Relaxed structures: Pm-3m ScAl3(100) on R-3m RbDyS2(10-11)

8 cells of ScAl3(100) on 4 of RbDyS2(10-11), with [001] along [01-1-1]; the film is strained by −2.4% and −4.3% in the plane and +2.2% along its normal. The learned potential PET-MAD placed the film on the substrate, for up to three pairs of terminations. DFT then relaxed up to 6 Å on each side of the interface, with the rest of the substrate held and the rest of the film rigid, and the same atoms of each slab alone.

The interface (72 Al, 24 Dy, 24 Rb, 48 S and 24 Sc atoms), relaxed in r2SCAN+rVV10:
192
Lattice="-2.0206 7.698 0 -14.1445 -7.698 0 0 0 48" pbc="T T F"
Rb -12.148 -2.869 7.324
Rb -6.086 4.829 7.324
S -14.114 -0.584 8.326
S -6.031 -0.584 8.326
S -10.135 -0.64 8.362
S -2.052 -0.64 8.362
Dy -14.157 -7.01 9.427
Dy -8.095 0.688 9.427
Dy -12.114 0.747 9.472
Dy -4.031 0.748 9.472
S -12.141 -5.164 10.147
S -6.079 2.534 10.147
S -10.086 2.468 10.212
S -2.003 2.468 10.212
Rb -14.196 -2.724 10.867
Rb -10.049 -2.741 10.891
Rb -6.114 -2.724 10.867
Rb -3.987 4.957 10.891
S -12.135 -0.23 11.92
S -8.07 -0.226 11.908
S -4.053 -0.23 11.92
S -2.008 7.471 11.908
Dy -12.126 -6.208 12.761
Dy -10.099 1.468 12.771
Dy -6.064 1.49 12.761
Dy -2.017 1.468 12.771
S -14.145 -4.605 13.697
S -10.103 -4.605 13.697
S -8.083 3.093 13.697
S -4.041 3.093 13.697
Rb -12.124 -2.122 14.496
Rb -8.083 -2.122 14.496
Rb -4.041 -2.122 14.496
Rb -2.021 5.576 14.496
S -14.145 0.361 15.296
S -10.103 0.361 15.296
S -6.062 0.361 15.296
S -2.021 0.361 15.296
Dy -14.145 -5.705 16.226
Dy -12.124 1.993 16.226
Dy -8.083 1.993 16.226
Dy -4.041 1.993 16.226
S -12.124 -4.074 17.156
S -8.083 -4.074 17.156
S -6.062 3.624 17.156
S -2.021 3.624 17.156
Rb -14.145 -1.591 17.956
Rb -10.103 -1.591 17.956
Rb -6.062 -1.591 17.956
Rb -4.041 6.107 17.956
S -14.145 -6.806 18.755
S -12.124 0.892 18.755
S -8.083 0.892 18.755
S -4.041 0.892 18.755
Dy -12.124 -5.175 19.686
Dy -10.103 2.523 19.686
Dy -6.062 2.523 19.686
Dy -2.021 2.523 19.686
S -14.145 -3.544 20.616
S -10.103 -3.544 20.616
S -8.083 4.154 20.616
S -4.041 4.154 20.616
Rb -12.124 -1.061 21.415
Rb -8.083 -1.061 21.415
Rb -4.041 -1.061 21.415
Rb -2.021 6.637 21.415
S -12.124 -6.276 22.215
S -10.103 1.422 22.215
S -6.062 1.422 22.215
S -2.021 1.422 22.215
Dy -10.134 -4.637 23.132
Dy -8.066 3.023 23.137
Dy -4.026 3.05 23.128
Dy -14.138 -4.644 23.189
S -8.073 -3.05 24.088
S -2.014 4.642 24.091
S -6.063 4.666 24.13
S -12.124 -2.994 24.171
Rb -9.975 -0.576 24.785
Rb -14.273 -0.505 24.843
Rb -6.143 -0.598 24.869
Rb -1.846 -0.563 24.925
S -8.096 1.836 25.615
S -3.993 1.901 25.56
S -12.174 1.993 25.592
S -14.13 -5.756 25.748
Dy -8.059 -4.205 26.521
Dy -6.051 3.4 26.546
Dy -2.001 3.554 26.64
Dy -12.183 -4.141 26.727
S -14.228 -2.434 27.362
Rb -11.9 -0.353 27.386
S -4.087 4.974 27.444
Rb -4.059 -0.415 27.479
S -6.053 -2.821 27.556
S -10.036 -2.879 27.83
Sc -14.517 -2.113 29.893
Sc -9.772 -4.878 30.015
Sc -7.97 3.797 29.95
Sc -4.18 4.655 29.966
Sc -13.516 -5.991 30.117
Sc -10.663 -1.26 30.15
Sc -6.939 -0.228 30.166
Al -9.383 1.291 30.152
Al -5.59 2.218 30.212
Al -12.202 -3.604 30.336
Sc -3.155 0.787 30.325
Al -1.78 3.161 30.272
Al -2.799 7.057 30.325
Al -13.114 0.325 30.352
Al -8.291 -2.576 30.459
Al -4.518 -1.578 30.522
Al -14.034 -4.026 32.237
Al -12.65 -1.633 32.235
Al -15.027 -0.2 32.245
Al -11.224 0.8 32.224
Al -7.477 1.773 32.204
Al -9.845 3.17 32.238
Al -6.061 4.138 32.25
Al -2.266 5.112 32.209
Al -11.619 -5.481 32.258
Al -10.236 -3.091 32.271
Al -6.433 -2.114 32.313
Al -2.618 -1.157 32.317
Al -8.845 -0.637 32.274
Al -5.079 0.334 32.32
Al -1.236 1.268 32.29
Al -3.674 2.745 32.255
Sc -13.514 -5.954 34.374
Sc -9.733 -4.994 34.369
Al -12.131 -3.549 34.358
Al -8.338 -2.588 34.361
Sc -14.524 -2.106 34.372
Al -4.549 -1.622 34.379
Sc -10.736 -1.141 34.352
Sc -6.956 -0.163 34.374
Al -13.137 0.301 34.352
Sc -3.156 0.798 34.366
Al -9.355 1.269 34.363
Al -5.564 2.234 34.378
Al -1.766 3.193 34.369
Sc -7.96 3.658 34.386
Sc -4.162 4.626 34.381
Al -2.772 7.037 34.378
Al -11.621 -5.47 36.449
Al -14.021 -4.028 36.45
Al -10.232 -3.066 36.45
Al -6.444 -2.103 36.45
Al -12.632 -1.621 36.449
Al -2.655 -1.141 36.45
Al -8.843 -0.659 36.449
Al -15.031 -0.179 36.45
Al -5.054 0.304 36.449
Al -11.243 0.783 36.45
Al -1.266 1.266 36.449
Al -7.454 1.746 36.45
Al -3.665 2.708 36.45
Al -9.853 3.19 36.449
Al -6.065 4.153 36.449
Al -2.276 5.115 36.449
Sc -13.518 -5.951 38.507
Sc -9.729 -4.989 38.507
Sc -14.528 -2.102 38.507
Sc -10.739 -1.14 38.507
Sc -6.95 -0.178 38.507
Sc -3.162 0.784 38.507
Sc -7.961 3.671 38.507
Sc -4.172 4.633 38.507
Al -12.129 -3.546 38.572
Al -8.34 -2.584 38.572
Al -4.551 -1.622 38.572
Al -13.139 0.303 38.572
Al -9.35 1.265 38.572
Al -5.561 2.227 38.572
Al -1.773 3.19 38.572
Al -2.783 7.039 38.572
Al -11.623 -5.467 40.678
Al -14.024 -4.027 40.674
Al -10.235 -3.064 40.674
Al -6.446 -2.102 40.674
Al -12.633 -1.618 40.678
Al -2.657 -1.14 40.674
Al -8.845 -0.656 40.678
Al -15.034 -0.178 40.674
Al -5.056 0.306 40.678
Al -11.245 0.785 40.674
Al -1.267 1.268 40.678
Al -7.456 1.747 40.674
Al -3.668 2.709 40.674
Al -9.855 3.193 40.678
Al -6.066 4.155 40.678
Al -2.277 5.117 40.678

The strained slab of Pm-3m ScAl3(100) alone (72 Al and 24 Sc atoms), relaxed in r2SCAN+rVV10:
96
Lattice="-2.0206 7.698 0 -14.1445 -7.698 0 0 0 24" pbc="T T F"
Sc -13.506 -5.955 6.697
Sc -9.717 -4.993 6.697
Sc -14.516 -2.107 6.697
Sc -10.727 -1.144 6.697
Sc -6.939 -0.182 6.697
Sc -3.15 0.78 6.697
Sc -7.949 3.667 6.697
Sc -4.16 4.629 6.697
Al -12.116 -3.55 6.867
Al -8.328 -2.588 6.867
Al -4.539 -1.625 6.867
Al -13.127 0.299 6.867
Al -9.338 1.261 6.867
Al -5.549 2.224 6.867
Al -1.761 3.186 6.867
Al -2.771 7.035 6.867
Al -11.611 -5.475 8.823
Al -14.011 -4.031 8.821
Al -10.222 -3.069 8.821
Al -6.433 -2.107 8.821
Al -12.622 -1.626 8.823
Al -2.645 -1.144 8.821
Al -8.833 -0.663 8.823
Al -15.021 -0.182 8.821
Al -5.044 0.299 8.823
Al -11.232 0.78 8.821
Al -1.256 1.261 8.823
Al -7.444 1.742 8.821
Al -3.655 2.705 8.821
Al -9.843 3.186 8.823
Al -6.055 4.148 8.823
Al -2.266 5.11 8.823
Sc -13.506 -5.956 10.926
Sc -9.717 -4.994 10.926
Al -12.117 -3.55 10.929
Al -8.328 -2.588 10.929
Sc -14.516 -2.107 10.926
Al -4.539 -1.626 10.929
Sc -10.727 -1.145 10.926
Sc -6.939 -0.183 10.926
Al -13.127 0.299 10.929
Sc -3.15 0.78 10.926
Al -9.338 1.261 10.929
Al -5.549 2.223 10.929
Al -1.761 3.185 10.929
Sc -7.949 3.666 10.926
Sc -4.16 4.629 10.926
Al -2.771 7.034 10.929
Al -11.611 -5.474 13.006
Al -14.011 -4.032 13.006
Al -10.222 -3.07 13.006
Al -6.433 -2.108 13.006
Al -12.621 -1.625 13.006
Al -2.645 -1.145 13.006
Al -8.833 -0.663 13.006
Al -15.021 -0.183 13.006
Al -5.044 0.299 13.006
Al -11.232 0.779 13.006
Al -1.255 1.261 13.006
Al -7.444 1.741 13.006
Al -3.655 2.703 13.006
Al -9.843 3.186 13.006
Al -6.054 4.148 13.006
Al -2.266 5.111 13.006
Sc -13.507 -5.956 15.064
Sc -9.719 -4.993 15.064
Al -12.118 -3.55 15.129
Al -8.33 -2.588 15.129
Sc -14.518 -2.107 15.064
Al -4.541 -1.626 15.129
Sc -10.729 -1.144 15.064
Sc -6.94 -0.182 15.064
Al -13.129 0.299 15.129
Sc -3.152 0.78 15.064
Al -9.34 1.261 15.129
Al -5.551 2.223 15.129
Al -1.762 3.185 15.129
Sc -7.95 3.667 15.064
Sc -4.162 4.629 15.064
Al -2.773 7.034 15.129
Al -11.613 -5.472 17.235
Al -14.013 -4.031 17.231
Al -10.225 -3.069 17.231
Al -6.436 -2.106 17.231
Al -12.623 -1.623 17.235
Al -2.647 -1.144 17.231
Al -8.834 -0.661 17.235
Al -15.024 -0.182 17.231
Al -5.046 0.302 17.235
Al -11.235 0.78 17.231
Al -1.257 1.264 17.235
Al -7.446 1.743 17.231
Al -3.658 2.705 17.231
Al -9.845 3.188 17.235
Al -6.056 4.151 17.235
Al -2.267 5.113 17.235

The interface (72 Al, 24 Dy, 24 Rb, 48 S and 24 Sc atoms), relaxed in r2SCAN+rVV10:
192
Lattice="-2.0206 7.698 0 -14.1445 -7.698 0 0 0 46.08" pbc="T T F"
Rb -12.148 -2.869 6.586
Rb -6.086 4.829 6.586
S -14.114 -0.584 7.588
S -10.135 -0.64 7.625
S -6.031 -0.584 7.588
S -2.052 -0.64 7.625
Dy -14.157 -7.01 8.69
Dy -12.114 0.747 8.734
Dy -8.095 0.688 8.69
Dy -4.031 0.748 8.734
S -12.141 -5.164 9.41
S -6.079 2.534 9.41
S -10.086 2.468 9.475
S -2.003 2.468 9.475
Rb -14.196 -2.724 10.13
Rb -6.114 -2.724 10.13
Rb -10.049 -2.741 10.154
Rb -3.987 4.957 10.154
S -12.135 -0.23 11.183
S -8.07 -0.226 11.171
S -4.053 -0.23 11.183
S -2.008 7.471 11.171
Dy -12.126 -6.208 12.023
Dy -10.099 1.468 12.034
Dy -6.064 1.49 12.023
Dy -2.017 1.468 12.034
S -14.145 -4.605 12.96
S -10.103 -4.605 12.96
S -8.083 3.093 12.96
S -4.041 3.093 12.96
Rb -12.124 -2.122 13.759
Rb -8.083 -2.122 13.759
Rb -4.041 -2.122 13.759
Rb -2.021 5.576 13.759
S -14.145 0.361 14.559
S -10.103 0.361 14.559
S -6.062 0.361 14.559
S -2.021 0.361 14.559
Dy -14.145 -5.705 15.489
Dy -12.124 1.993 15.489
Dy -8.083 1.993 15.489
Dy -4.041 1.993 15.489
S -12.124 -4.074 16.419
S -8.083 -4.074 16.419
S -6.062 3.624 16.419
S -2.021 3.624 16.419
Rb -14.145 -1.591 17.219
Rb -10.103 -1.591 17.219
Rb -6.062 -1.591 17.219
Rb -4.041 6.107 17.219
S -14.145 -6.806 18.018
S -12.124 0.892 18.018
S -8.083 0.892 18.018
S -4.041 0.892 18.018
Dy -12.124 -5.175 18.948
Dy -10.103 2.523 18.948
Dy -6.062 2.523 18.948
Dy -2.021 2.523 18.948
S -14.145 -3.544 19.878
S -10.103 -3.544 19.878
S -8.083 4.154 19.878
S -4.041 4.154 19.878
Rb -12.124 -1.061 20.678
Rb -8.083 -1.061 20.678
Rb -4.041 -1.061 20.678
Rb -2.021 6.637 20.678
S -12.124 -6.276 21.478
S -10.103 1.422 21.478
S -6.062 1.422 21.478
S -2.021 1.422 21.478
Dy -14.104 -4.668 22.413
Dy -10.098 -4.616 22.366
Dy -8.072 3.046 22.442
Dy -4.057 3.029 22.419
S -8.055 -3.074 23.356
S -12.111 -3.037 23.404
S -2 4.548 23.445
S -6.032 4.654 23.566
Rb -1.795 -0.603 23.935
Rb -14.232 -0.656 24.034
Rb -9.953 -0.569 24.043
Rb -6.246 -0.61 24.239
S -12.102 1.925 24.74
S -4.031 1.814 24.83
S -14.048 -5.941 24.85
S -8.102 1.887 24.94
Dy -12.082 -4.345 25.907
Dy -8.139 -4.273 25.892
Dy -1.891 3.224 25.857
Dy -6.075 3.232 26.019
Rb -3.73 -0.733 26.447
Rb -12.167 -0.389 26.5
S -10.017 -2.552 26.602
S -14.092 -2.78 26.704
S -6.158 -2.667 26.933
S -3.851 4.609 27.152
Al -9.581 -2.257 28.907
Al -10.934 -4.791 29.007
Al -7.096 -3.76 29.035
Al -13.313 -3.234 28.959
Al -5.832 -1.273 29.025
Al -10.499 1.606 28.97
Al -0.55 2.009 28.993
Al -8.205 0.16 29.102
Al -14.286 0.58 29.107
Al -6.672 2.479 29.075
Al -2.919 3.399 29.101
Al -15.604 -1.733 29.215
Al -1.896 -0.308 29.224
Al -4.344 1.094 29.155
Al -5.331 4.803 29.153
Al -11.931 -0.783 29.42
Al -12.781 -5.197 31.127
Al -8.99 -4.222 31.077
Sc -7.63 -1.811 31.137
Sc -3.837 -0.887 31.146
Al -7.239 4.412 31.133
Sc -15.167 -3.73 31.164
Sc -11.383 -2.799 31.161
Al -9.994 -0.335 31.209
Al -6.228 0.602 31.167
Al -2.412 1.536 31.212
Sc -8.61 2.048 31.212
Al -3.425 5.402 31.156
Sc -14.174 -7.564 31.263
Al -13.796 -1.295 31.256
Sc -12.392 1.128 31.278
Sc -4.806 2.983 31.271
Al -14.67 -5.657 33.278
Al -10.871 -4.683 33.284
Al -7.09 -3.73 33.26
Al -13.277 -3.245 33.267
Al -9.489 -2.29 33.259
Al -15.683 -1.812 33.288
Al -5.707 -1.346 33.255
Al -11.884 -0.847 33.3
Al -1.921 -0.381 33.286
Al -8.095 0.11 33.279
Al -14.288 0.606 33.307
Al -4.316 1.06 33.283
Al -10.492 1.567 33.299
Al -6.72 2.515 33.297
Al -2.916 3.487 33.285
Al -5.329 4.924 33.277
Sc -14.162 -7.584 35.363
Al -12.772 -5.179 35.351
Al -8.983 -4.217 35.351
Sc -15.172 -3.735 35.363
Sc -11.383 -2.773 35.363
Sc -7.594 -1.811 35.363
Al -13.782 -1.33 35.351
Sc -3.806 -0.848 35.363
Al -9.993 -0.368 35.351
Al -6.205 0.595 35.351
Sc -12.393 1.076 35.363
Al -2.416 1.557 35.351
Sc -8.605 2.038 35.363
Sc -4.816 3.001 35.363
Al -7.215 4.444 35.351
Al -3.426 5.406 35.351
Al -14.666 -5.656 37.46
Al -10.877 -4.694 37.46
Al -7.089 -3.732 37.46
Al -13.278 -3.249 37.459
Al -9.49 -2.286 37.459
Al -15.677 -1.807 37.46
Al -5.701 -1.324 37.459
Al -11.888 -0.845 37.46
Al -1.912 -0.362 37.459
Al -8.099 0.117 37.46
Al -14.289 0.6 37.459
Al -4.311 1.079 37.46
Al -10.5 1.562 37.459
Al -6.711 2.525 37.459
Al -2.923 3.487 37.459
Al -5.321 4.928 37.46
Sc -14.164 -7.581 39.522
Al -12.773 -5.174 39.507
Al -8.984 -4.212 39.507
Sc -15.174 -3.732 39.522
Sc -11.385 -2.769 39.522
Sc -7.596 -1.807 39.522
Al -13.783 -1.325 39.507
Sc -3.808 -0.845 39.522
Al -9.995 -0.363 39.507
Al -6.206 0.599 39.507
Sc -12.395 1.08 39.522
Al -2.417 1.562 39.507
Sc -8.607 2.042 39.522
Sc -4.818 3.004 39.522
Al -7.216 4.448 39.507
Al -3.428 5.411 39.507

The strained slab of Pm-3m ScAl3(100) alone (72 Al and 24 Sc atoms), relaxed in r2SCAN+rVV10:
96
Lattice="-2.0206 7.698 0 -14.1445 -7.698 0 0 0 24" pbc="T T F"
Al -14.625 -5.673 6.796
Al -10.836 -4.711 6.796
Al -7.048 -3.749 6.796
Al -13.236 -3.267 6.779
Al -9.447 -2.305 6.779
Al -15.635 -1.824 6.796
Al -5.658 -1.343 6.779
Al -11.847 -0.862 6.796
Al -1.87 -0.38 6.779
Al -8.058 0.1 6.796
Al -14.246 0.582 6.779
Al -4.269 1.062 6.796
Al -10.457 1.544 6.779
Al -6.668 2.506 6.779
Al -2.88 3.469 6.779
Al -5.279 4.912 6.796
Sc -14.119 -7.598 8.918
Al -12.73 -5.192 8.861
Al -8.941 -4.23 8.861
Sc -15.129 -3.749 8.918
Sc -11.341 -2.787 8.918
Sc -7.552 -1.824 8.918
Al -13.74 -1.343 8.861
Sc -3.763 -0.862 8.918
Al -9.952 -0.381 8.861
Al -6.163 0.581 8.861
Sc -12.351 1.062 8.918
Al -2.374 1.544 8.861
Sc -8.562 2.025 8.918
Sc -4.774 2.987 8.918
Al -7.173 4.431 8.861
Al -3.385 5.393 8.861
Al -14.624 -5.674 10.985
Al -10.835 -4.711 10.985
Al -7.047 -3.749 10.985
Al -13.235 -3.267 10.999
Al -9.446 -2.305 10.999
Al -15.634 -1.825 10.985
Al -5.657 -1.343 10.999
Al -11.846 -0.862 10.985
Al -1.869 -0.381 10.999
Al -8.057 0.1 10.985
Al -14.245 0.582 10.999
Al -4.268 1.062 10.985
Al -10.456 1.544 10.999
Al -6.668 2.506 10.999
Al -2.879 3.468 10.999
Al -5.279 4.911 10.985
Sc -14.118 -7.598 13.075
Al -12.729 -5.193 13.063
Al -8.94 -4.23 13.063
Sc -15.129 -3.749 13.075
Sc -11.34 -2.787 13.075
Sc -7.551 -1.825 13.075
Al -13.739 -1.344 13.063
Sc -3.763 -0.862 13.075
Al -9.95 -0.381 13.063
Al -6.162 0.581 13.063
Sc -12.35 1.062 13.075
Al -2.373 1.543 13.063
Sc -8.562 2.024 13.075
Sc -4.773 2.987 13.075
Al -7.172 4.43 13.063
Al -3.383 5.392 13.063
Al -14.623 -5.67 15.172
Al -10.834 -4.708 15.172
Al -7.046 -3.746 15.172
Al -13.235 -3.263 15.171
Al -9.447 -2.3 15.171
Al -15.634 -1.821 15.172
Al -5.658 -1.338 15.171
Al -11.845 -0.859 15.172
Al -1.869 -0.376 15.171
Al -8.056 0.103 15.172
Al -14.246 0.586 15.171
Al -4.267 1.066 15.172
Al -10.457 1.549 15.171
Al -6.668 2.511 15.171
Al -2.88 3.473 15.171
Al -5.278 4.915 15.172
Sc -14.12 -7.594 17.234
Al -12.73 -5.188 17.218
Al -8.941 -4.225 17.218
Sc -15.131 -3.745 17.234
Sc -11.342 -2.783 17.234
Sc -7.553 -1.821 17.234
Al -13.74 -1.339 17.218
Sc -3.765 -0.859 17.234
Al -9.952 -0.377 17.218
Al -6.163 0.586 17.218
Sc -12.352 1.066 17.234
Al -2.374 1.548 17.218
Sc -8.564 2.028 17.234
Sc -4.775 2.99 17.234
Al -7.173 4.435 17.218
Al -3.385 5.397 17.218
